Relaxed structures from a DFT study of the gas-phase oxidative addition IrCl(CO)2 + H2O → IrH(OH)Cl(CO)2

They can include metastable forms and fragments. Learned potentials proposed many of the starting structures.

A free molecule (2 C, 1 Cl, 2 H, 1 Ir and 3 O atoms, singlet), relaxed in ωB97X-D3(BJ):
9
pbc="F F F"
Ir -0.119 -0.087 0.119
C 0.09 0.508 -1.677
O 0.202 0.879 -2.742
C 1.741 -0.284 0.462
O 2.838 -0.464 0.693
Cl -0.554 -0.849 2.26
H 0.222 1.336 0.602
O -1.991 -0.383 -0.269
H -2.427 -0.656 0.552

The reactants' complex (2 C, 1 Cl, 2 H, 1 Ir and 3 O atoms, singlet), relaxed in ωB97X-D3(BJ):
9
pbc="F F F"
Ir -0.229 -0.159 0.135
C -1.31 -0.409 1.595
O -2.003 -0.563 2.489
C 1.174 0.362 1.233
O 2.051 0.68 1.897
Cl -1.832 -0.808 -1.419
O 0.889 0.087 -1.699
H 0.188 -0.204 -2.323
H 1.072 1.015 -1.907
